Relaxed point defects in Y3CaInZnSe8 (R3m)

Each is one defect in a periodic cell, named by the atoms that it adds and removes. Nearby atoms may have rearranged, and its site needn't be the most stable one. Unless it was free, the lattice is the bulk crystal's, which may come from another functional.

One Se vacancy (Ca4In4Se31Y12Zn4, charge +2), relaxed in r2SCAN+rVV10:
55
Lattice="-8.1935 -4.7305 6.6197 0 9.4611 6.6197 -8.1935 4.7305 -6.6197" pbc="T T T"
In -8.194 4.732 -6.116
Ca -12.235 2.4 -3.196
Ca -4.152 2.401 -3.196
Ca -8.191 9.402 -3.199
Se -14.437 1.126 -1.552
Se -1.944 1.125 -1.552
Se -8.192 11.954 -1.551
Se -10.223 1.239 -1.486
Se -6.161 1.241 -1.484
Se -12.23 4.721 -1.494
Se -4.157 4.721 -1.491
Se -10.2 8.237 -1.489
Se -6.183 8.236 -1.487
Y -10.482 3.412 0.255
Y -5.904 3.412 0.257
Y -8.191 7.372 0.255
Se -8.193 2.492 1.614
Se -10.141 5.856 1.612
Se -6.245 5.855 1.614
Se -12.44 2.281 1.756
Se -3.944 2.28 1.755
Se -8.192 9.632 1.756
In -8.193 -0.01 2.331
In -12.304 7.112 2.336
In -4.082 7.112 2.335
Ca -8.193 4.734 3.416
Zn -12.324 2.346 4.366
Zn -4.058 2.348 4.367
Zn -8.192 9.505 4.365
Se -8.193 0.003 4.976
Se -10.273 3.532 5.028
Se -6.112 3.531 5.027
Se -12.295 7.101 4.98
Se -8.194 7.137 5.026
Se -4.091 7.1 4.979
Y -10.222 -1.181 6.617
Y -6.162 -1.181 6.615
Y -8.192 2.396 6.564
Y -14.331 5.931 6.619
Y -10.217 5.902 6.56
Y -6.169 5.902 6.558
Y -2.053 5.932 6.618
Y -12.301 9.449 6.622
Y -4.083 9.447 6.622
Se -8.191 -2.327 8.244
Se -8.192 4.735 8.175
Se -14.312 8.263 8.248
Se -10.127 1.133 8.267
Se -6.257 1.132 8.267
Se -12.274 4.865 8.267
Se -4.11 4.865 8.265
Se -10.342 8.202 8.27
Se -6.044 8.203 8.268
Se -2.074 8.26 8.252
Zn -8.19 4.74 10.573

One Y vacancy (Ca4In4Se32Y11Zn4, charge -3), relaxed in r2SCAN+rVV10:
55
Lattice="-8.1935 -4.7305 6.6197 0 9.4611 6.6197 -8.1935 4.7305 -6.6197" pbc="T T T"
In -8.294 4.842 -4.198
Ca -4.108 2.391 -3.244
Se -10.32 1.228 -1.57
Se -6.174 1.177 -1.601
Se -12.263 4.824 -1.617
Se -10.186 8.307 -1.626
Se -8.204 11.757 -1.633
Se -8.211 4.716 -1.534
Se -4.05 4.716 -1.541
Se -6.08 8.234 -1.519
Y -4.113 0.048 -0.005
Y -12.448 0.167 0.032
Y -6.082 3.523 -0.018
Y -10.468 3.603 0.035
Y -8.201 7.142 -0.007
Y -10.193 10.614 -0.016
Y -6.198 10.625 -0.015
Se -14.302 5.747 1.516
Se -4.051 2.374 1.619
Se -8.214 2.503 1.559
Se -6.208 5.863 1.633
Se -10.182 5.96 1.668
Se -8.202 9.462 1.682
Se -6.159 12.931 1.66
Se -12.229 2.327 1.765
In -12.426 7.146 2.427
In -4.034 7.068 2.368
In -8.313 0.074 2.479
Ca -16.243 4.64 3.305
Ca -8.218 4.723 3.381
Ca -4.273 -2.262 3.466
Zn -12.203 2.32 4.182
Zn -4.025 2.324 4.238
Zn -8.287 9.513 4.294
Se -8.083 -0.081 5.018
Se -6.089 3.592 4.99
Se -8.206 7.122 5.017
Se -4.099 7.088 5.021
Se -14.399 10.543 4.983
Se -2.069 10.56 4.984
Se -10.2 3.508 5.085
Se -12.287 7.11 5.087
Y -10.139 -1.282 6.562
Y -8.048 2.298 6.57
Y -10.191 5.87 6.602
Y -6.206 5.893 6.618
Se -8.025 -2.301 8.104
Se -10.105 1.093 8.226
Se -8.19 4.672 8.237
Se -12.29 4.818 8.248
Se -10.362 8.224 8.184
Se -6.163 8.283 8.175
Se -4.092 4.896 8.251
Se -2.179 8.198 8.253
Zn -8.13 4.676 10.853

One Zn vacancy (Ca4In4Se32Y12Zn3, charge -2), relaxed in r2SCAN+rVV10:
55
Lattice="-8.1935 -4.7305 6.6197 0 9.4611 6.6197 -8.1935 4.7305 -6.6197" pbc="T T T"
In -8.194 4.74 -4.274
Ca -12.309 2.35 -3.201
Ca -4.078 2.349 -3.201
Ca -8.194 9.493 -3.207
Se -10.207 1.179 -1.58
Se -6.18 1.179 -1.58
Se -8.194 4.728 -1.597
Se -12.271 4.76 -1.585
Se -4.117 4.76 -1.586
Se -10.255 8.249 -1.585
Se -6.133 8.248 -1.584
Se -14.277 1.205 -1.531
Se -2.11 1.206 -1.531
Se -8.195 11.773 -1.543
Y -12.318 0.079 -0.032
Y -4.069 0.08 -0.032
Y -14.274 3.473 -0.04
Y -10.287 3.521 -0.018
Y -6.1 3.522 -0.018
Y -2.113 3.472 -0.041
Y -8.193 7.145 -0.016
Y -10.148 10.631 -0.044
Y -6.24 10.632 -0.045
Se -8.193 2.451 1.615
Se -10.176 5.872 1.616
Se -6.21 5.871 1.617
Se -12.264 2.373 1.69
Se -4.123 2.373 1.69
Se -8.193 9.431 1.685
In -8.194 -0.032 2.406
In -12.324 7.125 2.406
In -4.063 7.125 2.405
Ca -8.194 4.731 3.372
Zn -12.292 2.366 4.236
Zn -4.095 2.366 4.236
Zn -8.194 9.462 4.236
Se -8.195 -0.001 5.038
Se -10.263 3.53 4.998
Se -6.125 3.529 4.999
Se -12.28 7.087 5.037
Se -8.194 7.122 4.997
Se -4.109 7.087 5.037
Y -8.194 2.444 6.599
Y -10.163 5.864 6.599
Y -6.225 5.864 6.598
Se -10.168 1.12 8.218
Se -6.22 1.121 8.22
Se -8.194 4.718 8.158
Se -12.302 4.838 8.216
Se -4.085 4.838 8.216
Se -10.326 8.226 8.227
Se -6.061 8.228 8.226
Se -8.193 -2.246 8.256
Se -14.246 8.219 8.263
Se -2.141 8.219 8.265

One In vacancy (Ca4In3Se32Y12Zn4, charge -3), relaxed in r2SCAN+rVV10:
55
Lattice="-8.1935 -4.7305 6.6197 0 9.4611 6.6197 -8.1935 4.7305 -6.6197" pbc="T T T"
Ca -12.221 2.413 -3.28
Ca -4.166 2.412 -3.28
Ca -8.193 9.375 -3.272
Se -14.317 1.192 -1.658
Se -2.07 1.191 -1.657
Se -8.194 11.806 -1.658
Se -10.245 1.145 -1.57
Se -6.141 1.146 -1.571
Se -12.334 4.747 -1.564
Se -4.054 4.747 -1.565
Se -10.277 8.307 -1.561
Se -6.108 8.306 -1.56
Se -8.194 4.74 -1.516
Y -10.238 3.553 -0.075
Y -6.148 3.554 -0.075
Y -8.193 7.099 -0.067
Y -12.363 0.02 0.035
Y -4.023 0.02 0.036
Y -14.36 3.462 0.043
Y -2.026 3.462 0.043
Y -10.187 10.71 0.04
Y -6.2 10.709 0.04
Se -8.193 2.457 1.625
Se -10.169 5.872 1.627
Se -6.217 5.871 1.628
Se -12.249 2.383 1.664
Se -4.136 2.383 1.664
Se -8.193 9.427 1.665
In -8.194 0.007 2.393
In -12.292 7.102 2.389
In -4.094 7.102 2.389
Ca -8.193 4.731 3.382
Zn -12.328 2.341 4.225
Zn -4.058 2.341 4.226
Zn -8.193 9.506 4.224
Se -8.194 0.009 5.019
Se -10.249 3.537 5.032
Se -6.136 3.537 5.033
Se -12.272 7.087 5.015
Se -8.193 7.112 5.027
Se -4.115 7.087 5.014
Y -8.193 2.412 6.606
Y -10.19 5.884 6.601
Y -6.195 5.884 6.601
Se -8.194 -2.265 8.182
Se -10.163 1.142 8.235
Se -6.223 1.142 8.236
Se -12.275 4.823 8.229
Se -4.11 4.822 8.229
Se -14.243 8.235 8.171
Se -10.305 8.223 8.229
Se -6.082 8.224 8.228
Se -2.142 8.235 8.172
Se -8.193 4.724 8.284
Zn -8.195 4.729 10.956

One interstitial Se atom (Ca4In4Se33Y12Zn4, charge -2), loosely relaxed in r2SCAN+rVV10:
57
Lattice="-8.1935 -4.7305 6.6197 0 9.4611 6.6197 -8.1935 4.7305 -6.6197" pbc="T T T"
Se -10.024 3.683 -4.905
In -7.981 4.861 -4.175
Ca -4.097 2.326 -3.226
Ca -8.225 9.489 -3.232
Ca -12.292 2.369 -3.116
Se -14.383 1.161 -1.554
Se -10.198 1.161 -1.555
Se -6.167 1.192 -1.598
Se -2.027 1.191 -1.597
Se -4.097 4.739 -1.602
Se -12.291 4.784 -1.555
Se -10.241 8.25 -1.607
Se -6.135 8.279 -1.608
Se -8.173 11.847 -1.6
Se -8.145 4.752 -1.544
Y -12.29 0.037 -0.035
Y -4.097 0.059 -0.01
Y -14.308 3.533 -0.038
Y -10.272 3.533 -0.04
Y -6.102 3.508 -0.011
Y -2.092 3.508 -0.011
Y -8.195 7.145 -0.02
Y -10.17 10.595 -0.014
Y -6.193 10.629 -0.017
Se -6.249 5.848 1.541
Se -12.289 2.369 1.645
Se -8.232 2.555 1.616
Se -10.098 5.797 1.603
Se -6.362 -1.046 1.712
Se -4.096 2.387 1.675
Se -12.288 9.189 1.731
Se -8.157 9.443 1.674
In -4.098 7.107 2.205
In -8.405 0.13 2.444
In -12.289 6.831 2.456
Ca -8.163 4.759 3.388
Zn -12.29 2.36 4.233
Zn -4.097 2.387 4.231
Zn -8.175 9.451 4.232
Se -4.098 7.107 4.705
Se -10.252 3.55 5.011
Se -6.147 3.518 5.014
Se -8.214 7.117 5.019
Se -8.243 0.021 5.076
Se -12.29 7.053 5.082
Y -8.192 2.415 6.6
Y -10.192 5.898 6.603
Y -6.215 5.864 6.606
Se -4.096 7.063 7.513
Se -8.154 -2.175 8.236
Se -10.138 1.119 8.159
Se -6.289 1.066 8.223
Se -12.29 4.866 8.16
Se -14.163 8.221 8.235
Se -10.416 8.22 8.236
Se -8.227 4.713 8.295
Zn -8.212 4.721 10.852

One interstitial Y atom (Ca4In4Se32Y13Zn4, charge +3), loosely relaxed in r2SCAN+rVV10:
57
Lattice="-8.1935 -4.7305 6.6197 0 9.4611 6.6197 -8.1935 4.7305 -6.6197" pbc="T T T"
In -8.154 4.76 -4.136
Ca -12.16 2.439 -3.191
Ca -4.161 2.444 -3.207
Ca -8.166 9.373 -3.192
Se -6.18 1.204 -1.556
Se -2.138 1.274 -1.554
Se -4.102 4.816 -1.564
Se -10.206 1.223 -1.503
Se -8.232 4.792 -1.54
Se -12.279 4.886 -1.495
Se -10.323 8.256 -1.498
Se -6.126 8.291 -1.51
Y -4.144 0.059 -0.014
Y -14.298 3.48 0.044
Y -6.119 3.577 -0.039
Y -10.131 10.701 0.049
Y -12.171 0.039 0.13
Y -10.219 3.538 0.11
Y -8.134 7.142 0.108
Y -6.089 10.585 0.125
In -12.14 7.038 0.37
Se -4.089 2.404 1.572
Se -6.004 -1.22 1.721
Se -12.294 2.408 1.706
Se -8.127 2.511 1.709
Se -14.295 5.904 1.661
Se -10.183 5.921 1.701
Se -6.193 5.85 1.71
Se -12.221 9.484 1.665
Se -8.193 9.502 1.708
In -8.146 0.048 2.424
In -4.075 7.11 2.427
Y -14.071 8.163 3.384
Ca -8.188 4.774 3.459
Zn -4.093 2.433 3.934
Zn -12.284 2.424 4.287
Zn -8.198 9.492 4.292
Se -16.269 7.16 4.99
Se -14.298 10.571 4.993
Se -8.119 0.005 5.076
Se -10.22 3.565 5.107
Se -8.157 7.134 5.107
Se -4.025 7.094 5.075
Se -5.985 3.496 5.178
Se -12.229 7.107 5.159
Y -10.284 -1.104 6.597
Y -8.229 2.39 6.63
Y -6.142 5.992 6.634
Y -10.162 5.912 6.67
Se -8.205 -2.266 8.211
Se -14.276 8.281 8.227
Se -2.092 8.3 8.219
Se -10.11 1.142 8.335
Se -12.198 4.842 8.335
Se -10.245 8.21 8.342
Se -8.058 4.694 8.41
Zn -8.39 4.89 11.081

One interstitial In atom (Ca4In5Se32Y12Zn4, charge +3), relaxed in r2SCAN+rVV10:
57
Lattice="-8.1935 -4.7305 6.6197 0 9.4611 6.6197 -8.1935 4.7305 -6.6197" pbc="T T T"
Se -10.376 3.469 -4.839
In -7.977 4.473 -4.417
Ca -8.198 9.459 -3.187
In -12.456 2.149 -2.989
Se -12.39 4.45 -1.558
Se -8.286 4.661 -1.642
Se -4.138 4.652 -1.578
Se -6.194 8.131 -1.588
Se -2.015 1.058 -1.453
Se -8.221 11.797 -1.486
Y -6.184 3.476 -0.076
Y -2.11 3.5 -0.056
Y -6.174 10.465 -0.056
Y -14.339 3.406 0.144
Y -10.327 3.382 0.105
Y -8.187 7.072 0.065
Y -10.214 10.625 0.072
Se -10.248 5.819 1.567
Se -12.32 2.222 1.737
Se -0.117 2.304 1.744
Se -8.177 2.391 1.66
Se -4.177 2.373 1.695
Se -6.257 5.757 1.659
Se -2.03 5.75 1.681
Se -8.221 9.399 1.664
In -12.328 7.092 2.442
In -4.142 7.064 2.401
In -8.158 -0.061 2.481
Ca -8.318 4.718 3.413
Ca -2.293 1.126 3.495
Ca -4.001 11.695 3.458
Zn -4.345 3.336 3.956
Zn -8.216 9.381 4.204
Zn -12.299 2.275 4.291
Se -10.302 10.594 4.976
Se -8.163 -0.078 5.116
Se -10.299 3.462 5.084
Se -2.181 3.537 5.077
Se -6.298 3.574 5.147
Se -12.297 7.018 5.054
Se -4.136 7.001 5.068
Se -8.238 7.097 5.079
Se -14.379 10.507 5.132
Se -6.193 10.55 5.063
Y -10.222 5.814 6.636
Y -4.152 9.416 6.58
Y -8.29 2.338 6.689
Y -6.282 5.915 6.684
Y -12.217 9.392 6.658
Se -6.239 1.087 8.259
Se -8.228 4.667 8.338
Se -12.31 4.762 8.262
Se -14.101 8.003 8.26
Se -10.262 8.15 8.292
Se -4.143 4.891 8.368
Se -5.945 8.152 8.437
Zn -8.234 4.621 10.83

One interstitial In atom (Ca4In5Se32Y12Zn4, charge +1), relaxed in r2SCAN+rVV10:
57
Lattice="-8.1935 -4.7305 6.6197 0 9.4611 6.6197 -8.1935 4.7305 -6.6197" pbc="T T T"
In -8.177 4.725 -4.204
Ca -4.097 2.391 -3.187
Se -14.364 1.134 -1.552
Se -10.217 1.135 -1.551
Se -6.152 1.168 -1.56
Se -2.042 1.169 -1.559
Se -8.252 4.745 -1.579
Se -4.098 4.767 -1.556
Se -6.142 8.268 -1.562
Se -8.23 11.838 -1.573
Se -12.291 4.587 -1.528
Y -6.157 3.538 -0.072
Y -12.29 0.024 0.009
Y -8.244 7.163 -0.033
Y -6.224 10.632 -0.019
Y -4.096 0.091 0.054
Y -14.323 3.446 0.052
Y -10.258 3.447 0.052
Y -10.192 10.699 0.096
Se -6.356 5.88 1.523
Se -10.189 5.864 1.586
Se -6.044 -1.185 1.691
Se -2.15 -1.186 1.692
Se -12.29 2.328 1.702
Se -8.152 2.463 1.663
Se -4.096 2.469 1.717
Se -8.196 9.451 1.682
In -4.098 7.175 2.113
In -8.212 -0.006 2.414
In -12.29 7.081 2.44
Ca -16.333 4.766 3.379
Ca -8.252 4.765 3.379
Ca -12.291 11.735 3.415
In -4.096 4.801 3.539
Zn -12.29 2.376 4.248
Zn -8.183 9.454 4.249
Zn -4.092 2.031 4.271
Se -8.137 0.013 5.04
Se -6.066 3.573 5.006
Se -2.127 3.57 5.007
Se -8.16 7.107 5.046
Se -10.246 3.536 5.057
Se -12.291 7.075 5.061
Se -4.097 7.174 5.199
Y -10.232 -1.19 6.548
Y -8.139 2.431 6.585
Y -10.164 5.899 6.602
Y -6.196 5.968 6.716
Se -10.033 1.156 8.14
Se -6.198 1.132 8.208
Se -4.097 4.79 8.23
Se -12.291 4.896 8.246
Se -8.235 -2.267 8.283
Se -8.19 4.719 8.302
Se -14.257 8.211 8.262
Se -10.324 8.209 8.263
Zn -8.205 4.724 10.868

One interstitial In atom (Ca4In5Se32Y12Zn4, charge +2, atomic moments summing to 0.7 μB), loosely relaxed in r2SCAN+rVV10:
57
Lattice="-8.1935 -4.7305 6.6197 0 9.4611 6.6197 -8.1935 4.7305 -6.6197" pbc="T T T"
In -8.207 4.726 -4.192
Ca -4.097 2.494 -3.191
Ca -8.137 9.457 -3.208
Se -14.367 1.15 -1.564
Se -10.214 1.15 -1.563
Se -6.132 1.172 -1.592
Se -2.062 1.171 -1.592
Se -10.298 8.233 -1.579
Se -12.291 4.537 -1.528
Se -8.221 4.746 -1.549
Se -4.097 4.795 -1.503
Se -6.124 8.272 -1.514
Y -6.13 3.504 -0.063
Y -6.238 10.694 -0.055
Y -4.097 0.039 -0.025
Y -12.29 0.052 0.005
Y -8.175 7.147 0.034
Y -14.331 3.443 0.059
Y -10.25 3.443 0.059
Y -10.168 10.659 0.055
Se -10.165 5.859 1.602
Se -12.29 2.341 1.717
Se -4.096 2.355 1.72
Se -8.13 2.467 1.666
Se -0.063 2.467 1.666
Se -6.161 5.861 1.676
Se -2.032 5.863 1.675
Se -8.175 9.465 1.67
In -4.096 7.417 2.187
In -8.181 -0.004 2.427
In -12.29 7.087 2.411
In -4.097 4.646 3.425
Ca -8.251 4.727 3.412
Ca -12.291 11.718 3.389
Zn -12.29 2.387 4.24
Zn -8.19 9.481 4.25
Zn -4.099 2.004 4.386
Se -6.09 3.503 5.041
Se -12.291 7.115 5.027
Se -8.137 7.12 5.005
Se -4.097 7.071 4.966
Se -0.059 7.12 5.005
Se -8.168 0.014 5.071
Se -10.263 3.542 5.104
Y -10.257 -1.227 6.557
Y -10.15 5.963 6.564
Y -8.212 2.415 6.653
Y -6.22 5.929 6.675
Se -6.222 1.127 8.223
Se -4.097 4.796 8.176
Se -12.29 5.071 8.212
Se -8.212 4.734 8.29
Se -6.036 8.247 8.262
Se -2.158 8.246 8.263
Se -14.278 8.253 8.25
Se -10.303 8.252 8.251
Zn -8.198 4.75 10.869

Se in place of one Ca atom (Ca3In4Se33Y12Zn4, charge -2), loosely relaxed in r2SCAN+rVV10:
56
Lattice="-8.1935 -4.7305 6.6197 0 9.4611 6.6197 -8.1935 4.7305 -6.6197" pbc="T T T"
In -8.187 4.757 -4.189
Ca -8.186 9.473 -3.228
Se -14.359 1.19 -1.619
Se -2.017 1.189 -1.612
Se -10.273 1.281 -1.592
Se -6.093 1.289 -1.588
Se -12.243 4.725 -1.592
Se -4.137 4.72 -1.589
Se -8.185 11.872 -1.608
Se -8.184 4.774 -1.538
Se -10.144 8.237 -1.526
Se -6.227 8.231 -1.527
Y -10.198 10.632 -0.048
Y -6.173 10.63 -0.046
Y -10.269 3.565 0.074
Y -6.104 3.564 0.09
Y -8.19 7.129 0.214
Se -12.349 2.335 1.616
Se -4.027 2.335 1.636
Se -8.19 2.449 1.606
Se -8.185 9.569 1.676
Se -10.12 5.802 1.812
Se -6.267 5.802 1.822
In -8.188 -0.013 2.218
In -12.246 7.144 2.241
In -4.138 7.141 2.253
Ca -12.257 -2.342 3.347
Ca -4.115 -2.343 3.346
Zn -12.528 2.272 4.105
Zn -3.887 2.307 4.156
Zn -8.177 9.658 4.335
Se -8.295 4.015 4.498
Se -8.197 -0.008 4.938
Se -12.322 7.124 4.946
Se -8.179 7.384 4.926
Se -4.053 7.127 4.953
Se -5.768 3.452 5.145
Se -10.687 3.435 5.196
Y -10.069 5.884 6.323
Y -6.302 5.878 6.33
Y -6.114 -1.18 6.538
Y -12.283 9.499 6.534
Y -4.093 9.504 6.544
Y -10.268 -1.184 6.552
Y -8.195 2.4 6.563
Se -10.32 8.173 8.131
Se -6.055 8.174 8.136
Se -8.184 -2.249 8.218
Se -10.158 1.113 8.242
Se -6.222 1.118 8.229
Se -8.189 4.767 8.232
Se -12.22 4.902 8.166
Se -4.155 4.902 8.158
Se -14.257 8.258 8.217
Se -2.114 8.258 8.219
Zn -8.189 4.748 10.729

Se in place of one Ca atom (Ca3In4Se33Y12Zn4, charge -1, atomic moments summing to 0.7 μB), relaxed in r2SCAN+rVV10:
56
Lattice="-8.1935 -4.7305 6.6197 0 9.4611 6.6197 -8.1935 4.7305 -6.6197" pbc="T T T"
In -8.187 4.748 -4.205
Ca -12.29 2.369 -3.269
Ca -4.087 2.371 -3.264
Ca -8.19 9.459 -3.243
Se -14.351 1.186 -1.62
Se -10.249 1.249 -1.586
Se -2.024 1.186 -1.615
Se -6.129 1.253 -1.581
Se -12.248 4.719 -1.593
Se -4.134 4.729 -1.591
Se -8.185 4.756 -1.556
Se -8.187 11.859 -1.62
Se -10.18 8.23 -1.548
Se -6.201 8.233 -1.542
Y -10.261 3.557 0.066
Y -6.115 3.557 0.079
Y -8.191 7.108 0.166
Se -12.345 2.341 1.606
Se -4.032 2.342 1.616
Se -8.192 2.487 1.667
Se -8.186 9.536 1.65
Se -10.105 5.802 1.802
Se -6.283 5.802 1.813
In -8.187 0.016 2.248
In -12.243 7.11 2.264
In -4.141 7.106 2.271
Zn -12.526 2.263 4.084
Zn -3.892 2.273 4.119
Zn -8.186 9.649 4.226
Se -8.278 4.27 4.453
Se -8.194 0.037 4.953
Se -12.297 7.1 4.961
Se -4.075 7.107 4.965
Se -8.183 7.369 5.027
Se -10.574 3.436 5.122
Se -5.849 3.448 5.089
Y -10.102 5.897 6.441
Y -6.267 5.889 6.433
Y -10.262 -1.181 6.543
Y -6.121 -1.182 6.534
Y -12.286 9.492 6.539
Y -4.091 9.497 6.547
Y -8.186 2.452 6.567
Y -14.367 5.901 6.563
Y -2.006 5.899 6.56
Se -8.187 -2.258 8.205
Se -10.143 1.138 8.215
Se -6.235 1.136 8.21
Se -12.235 4.866 8.167
Se -4.14 4.867 8.161
Se -14.258 8.244 8.212
Se -10.327 8.196 8.175
Se -6.052 8.194 8.173
Se -2.115 8.243 8.212
Se -8.186 4.764 8.261
Zn -8.189 4.747 10.774

Ca in place of one Se atom (Ca5In4Se31Y12Zn4, charge +2), relaxed in r2SCAN+rVV10:
56
Lattice="-8.1935 -4.7305 6.6197 0 9.4611 6.6197 -8.1935 4.7305 -6.6197" pbc="T T T"
Ca -9.97 5.757 -3.461
In -7.076 4.104 -2.683
Se -6.206 1.364 -1.599
Se -12.117 4.72 -1.589
Se -4.275 4.695 -1.605
Se -10.149 8.135 -1.585
Se -10.2 1.274 -1.532
Se -6.201 8.205 -1.536
Y -10.403 3.392 0.26
Y -5.909 3.414 0.34
Y -8.138 7.324 0.256
Se -10.149 5.864 1.581
Se -12.409 2.308 1.732
Se -3.908 2.256 1.684
Se -8.173 2.476 1.662
Se -6.228 5.848 1.656
Se -8.198 9.596 1.735
In -8.163 -0.04 2.345
In -4.042 7.097 2.349
In -12.309 7.111 2.401
Ca -16.322 4.687 3.297
Ca -12.217 11.79 3.297
Ca -8.24 4.761 3.42
Zn -12.32 2.37 4.35
Zn -8.212 9.486 4.344
Se -16.362 7.063 4.924
Se -14.29 10.635 4.925
Se -8.158 0.045 4.97
Zn -4.175 2.408 4.958
Se -10.275 3.526 5.033
Se -6.199 3.579 5.037
Se -4.119 7.038 4.973
Se -12.272 7.085 5.013
Se -8.191 7.139 5.034
Y -10.177 -1.259 6.497
Y -4.007 9.44 6.498
Y -6.16 -1.271 6.552
Y -8.231 2.415 6.642
Y -14.377 5.937 6.58
Y -10.186 5.88 6.613
Y -6.214 5.917 6.647
Y -1.98 5.975 6.554
Y -12.317 9.485 6.58
Se -8.157 -2.301 8.122
Se -6.168 1.107 8.143
Se -4.045 4.791 8.138
Se -2.086 8.217 8.123
Se -10.187 1.045 8.189
Se -12.311 4.797 8.182
Se -14.272 8.248 8.172
Se -10.303 8.26 8.19
Se -6.004 8.292 8.196
Se -8.196 4.726 8.287
Ca -12.235 7.063 9.903
Zn -8.153 4.708 10.871
Se -10.213 5.889 11.534

Ca in place of one Se atom (Ca5In4Se31Y12Zn4, charge +4), loosely relaxed in r2SCAN+rVV10:
56
Lattice="-8.1935 -4.7305 6.6197 0 9.4611 6.6197 -8.1935 4.7305 -6.6197" pbc="T T T"
In -8.194 4.873 -6.313
Ca -8.194 2.702 -3.289
Ca -8.194 9.409 -3.166
Se -10.161 1.364 -1.519
Se -6.226 1.365 -1.52
Se -8.194 11.981 -1.513
Se -12.198 4.719 -1.429
Se -4.192 4.719 -1.428
Se -10.188 8.227 -1.445
Se -6.2 8.227 -1.444
Y -12.261 0.024 -0.03
Y -4.126 0.023 -0.028
Y -14.356 3.563 0.05
Y -2.032 3.563 0.05
Y -8.194 7.396 0.322
Y -10.523 3.467 0.415
Y -5.865 3.467 0.416
Se -14.311 -1.126 1.6
Se -2.077 -1.126 1.602
Se -8.194 2.485 1.624
Se 0 2.39 1.674
Se -10.134 5.903 1.695
Se -6.253 5.903 1.697
Se -12.48 2.231 1.798
Se -3.907 2.23 1.798
Se -8.194 9.688 1.823
In -8.194 0.004 2.4
In -12.326 7.137 2.355
In -4.063 7.138 2.355
Ca -12.257 -2.251 3.422
Ca -4.131 -2.252 3.421
Ca -8.194 4.688 3.455
Zn -12.339 2.334 4.41
Zn -4.05 2.334 4.41
Zn -8.192 9.328 4.633
Se -8.195 -0.026 5.018
Se -10.29 3.507 5.049
Se -6.099 3.506 5.05
Se -12.272 7.132 5.007
Se -4.117 7.132 5.007
Se -10.135 -3.594 5.06
Se -6.252 -3.593 5.058
Se -8.194 7.038 5.071
Y -8.195 2.379 6.578
Y -14.296 5.926 6.585
Y -10.247 5.854 6.601
Y -6.141 5.854 6.601
Y -2.092 5.926 6.585
Se -8.194 4.719 8.165
Se -10.316 8.244 8.211
Se -6.072 8.245 8.211
Se -10.128 1.138 8.309
Se -6.261 1.137 8.309
Se -12.308 4.9 8.326
Se -4.078 4.899 8.326
Zn -8.193 4.707 10.518

Y in place of one Se atom (Ca4In4Se31Y13Zn4, charge +1), loosely relaxed in r2SCAN+rVV10:
56
Lattice="-8.1935 -4.7305 6.6197 0 9.4611 6.6197 -8.1935 4.7305 -6.6197" pbc="T T T"
In -8.077 2.866 -3.452
Y -10.148 5.862 -3.342
Se -2.062 1.215 -1.586
Se -10.253 1.263 -1.569
Se -14.399 1.238 -1.516
Se -6.219 1.333 -1.541
Se -12.216 4.791 -1.496
Se -4.142 4.786 -1.497
Se -10.253 8.19 -1.506
Se -8.301 4.881 -1.212
Y -4.141 0.085 -0.082
Y -12.329 0.031 -0.003
Y -10.297 3.395 0.146
Y -7.993 7.332 0.081
Y -14.371 3.502 0.159
Y -6.069 3.61 0.157
Se -10.31 -1.14 1.642
Se -6.08 -1.134 1.645
Se -4.029 2.344 1.704
Se -0.06 2.427 1.72
Se -8.18 2.507 1.733
Se -8.21 9.612 1.717
Se -12.302 2.38 1.766
Se -6.259 5.944 1.759
In -11.608 6.669 2.3
In -8.206 0.015 2.51
In -4.069 7.177 2.451
Ca -12.27 -2.275 3.386
Ca -16.308 4.84 3.363
Ca -8.273 4.79 3.451
Zn -12.262 2.375 4.325
Zn -8.199 9.435 4.365
Se -6.247 3.64 5.049
Se -12.236 7.155 5.001
Se -8.146 0.057 5.128
Se -14.296 3.615 5.058
Se -10.256 3.585 5.093
Se -8.211 7.13 5.072
Se -4.161 7.11 5.068
Se -0.073 7.136 5.077
Zn -4.277 2.465 5.539
Y -10.255 -1.179 6.603
Y -14.313 6.054 6.572
Y -10.25 5.945 6.674
Y -6.202 5.915 6.75
Y -2.099 5.96 6.654
Y -8.198 2.457 6.751
Se -6.102 1.208 8.216
Se -4.09 4.674 8.186
Se -14.166 8.29 8.197
Se -2.294 8.283 8.241
Se -10.191 1.137 8.295
Se -12.337 4.875 8.284
Se -8.241 4.795 8.372
Ca -4.214 6.965 9.969
Zn -8.221 4.756 10.923

Y in place of one Se atom (Ca4In4Se31Y13Zn4, charge +3), loosely relaxed in r2SCAN+rVV10:
56
Lattice="-8.1935 -4.7305 6.6197 0 9.4611 6.6197 -8.1935 4.7305 -6.6197" pbc="T T T"
Y -10.049 5.811 -3.522
In -7.16 4.069 -2.732
Se -6.233 1.379 -1.601
Se -12.067 4.738 -1.62
Se -4.31 4.702 -1.605
Se -10.133 8.082 -1.614
Se -10.201 1.274 -1.534
Se -6.205 8.201 -1.539
Y -14.346 3.444 -0.059
Y -10.148 10.711 -0.053
Y -10.387 3.379 0.276
Y -5.934 3.431 0.33
Y -8.109 7.313 0.278
Se -10.146 5.863 1.574
Se -12.415 2.31 1.734
Se -3.905 2.254 1.653
Se -8.166 2.468 1.681
Se -6.213 5.842 1.683
Se -8.2 9.599 1.737
In -8.153 -0.055 2.34
In -4.023 7.1 2.346
In -12.29 7.103 2.434
Ca -16.297 4.718 3.297
Ca -12.228 11.761 3.301
Ca -8.25 4.762 3.429
Zn -12.314 2.382 4.347
Zn -8.23 9.464 4.346
Se -16.364 7.074 4.937
Se -14.299 10.636 4.939
Se -8.121 0.043 4.973
Se -10.271 3.523 5.047
Se -6.199 3.585 5.036
Se -4.091 7.012 4.982
Se -12.265 7.084 5.029
Se -8.187 7.132 5.048
Zn -4.19 2.421 5.142
Y -10.194 -1.214 6.428
Y -4.037 9.436 6.438
Y -8.227 2.42 6.649
Y -14.367 5.928 6.579
Y -10.182 5.878 6.631
Y -12.312 9.482 6.588
Y -6.209 5.918 6.654
Se -8.199 -2.337 8.143
Se -6.139 1.103 8.122
Se -4.022 4.774 8.119
Se -10.18 1.029 8.19
Se -12.313 4.798 8.196
Se -14.286 8.249 8.16
Se -10.304 8.263 8.205
Se -5.981 8.3 8.193
Se -2.063 8.272 8.153
Se -8.184 4.725 8.297
Ca -12.258 7.077 9.898
Zn -8.163 4.717 10.856
Se -10.222 5.898 11.528
